Relaxed crystal structures

LaAsS3 (Pna21), relaxed in r2SCAN:
{"group": "Pna2_1", "cell": {"a": 7.515, "b": 6.637, "c": 9.602}, "sites": [["La", "4a", 0.1109, 0.0406, 0], ["As", "4a", 0.0415, 0.5381, 0.2138], ["S", "4a", 0.0327, 0.3591, 0.4955], ["S", "4a", 0.1695, 0.8214, 0.3019], ["S", "4a", 0.2017, 0.8502, 0.6826]]}

LaSbS3 (Pna21), relaxed in r2SCAN:
{"group": "Pna2_1", "cell": {"a": 7.564, "b": 6.836, "c": 9.943}, "sites": [["La", "4a", 0.0967, 0.0395, 0], ["Sb", "4a", 0.016, 0.5199, 0.2296], ["S", "4a", 0.0626, 0.3436, 0.4991], ["S", "4a", 0.1731, 0.8197, 0.3115], ["S", "4a", 0.199, 0.8345, 0.672]]}

LaPS3 (Pna21), relaxed in r2SCAN:
{"group": "Pna2_1", "cell": {"a": 7.507, "b": 6.424, "c": 9.503}, "sites": [["La", "4a", 0.1177, 0.0428, 0], ["P", "4a", 0.0604, 0.5421, 0.208], ["S", "4a", 0.0063, 0.382, 0.4979], ["S", "4a", 0.1684, 0.8214, 0.296], ["S", "4a", 0.2016, 0.8565, 0.6895]]}

SrTeS3 (Pna21), relaxed in r2SCAN:
{"group": "Pna2_1", "cell": {"a": 7.742, "b": 7.012, "c": 10.121}, "sites": [["Sr", "4a", 0.1041, 0.0399, 0], ["Te", "4a", 0.0386, 0.539, 0.2129], ["S", "4a", 0.0401, 0.3552, 0.4983], ["S", "4a", 0.1692, 0.8151, 0.3041], ["S", "4a", 0.2114, 0.8447, 0.68]]}

LaAsSe3 (Pna21), relaxed in r2SCAN:
{"group": "Pna2_1", "cell": {"a": 7.827, "b": 6.888, "c": 10.012}, "sites": [["La", "4a", 0.1143, 0.0447, 0], ["As", "4a", 0.0438, 0.5411, 0.2134], ["Se", "4a", 0.0339, 0.3559, 0.4909], ["Se", "4a", 0.1751, 0.8307, 0.3035], ["Se", "4a", 0.1951, 0.8456, 0.6854]]}

LaPS3 (Pna21), relaxed in r2SCAN:
{"group": "Pna2_1", "cell": {"a": 7.24, "b": 7.123, "c": 9.058}, "sites": [["La", "4a", 0.1587, 0.0346, 0], ["P", "4a", 0.0381, 0.5565, 0.1603], ["S", "4a", 0.0036, 0.3264, 0.4526], ["S", "4a", 0.1259, 0.7836, 0.2958], ["S", "4a", 0.221, 0.8871, 0.6595]]}

LaAsTe3 (Pna21), relaxed in r2SCAN:
{"group": "Pna2_1", "cell": {"a": 8.366, "b": 7.392, "c": 10.696}, "sites": [["La", "4a", 0.1173, 0.0482, 0], ["As", "4a", 0.0438, 0.545, 0.2145], ["Te", "4a", 0.0377, 0.351, 0.4875], ["Te", "4a", 0.1803, 0.8379, 0.3056], ["Te", "4a", 0.1916, 0.8444, 0.6892]]}
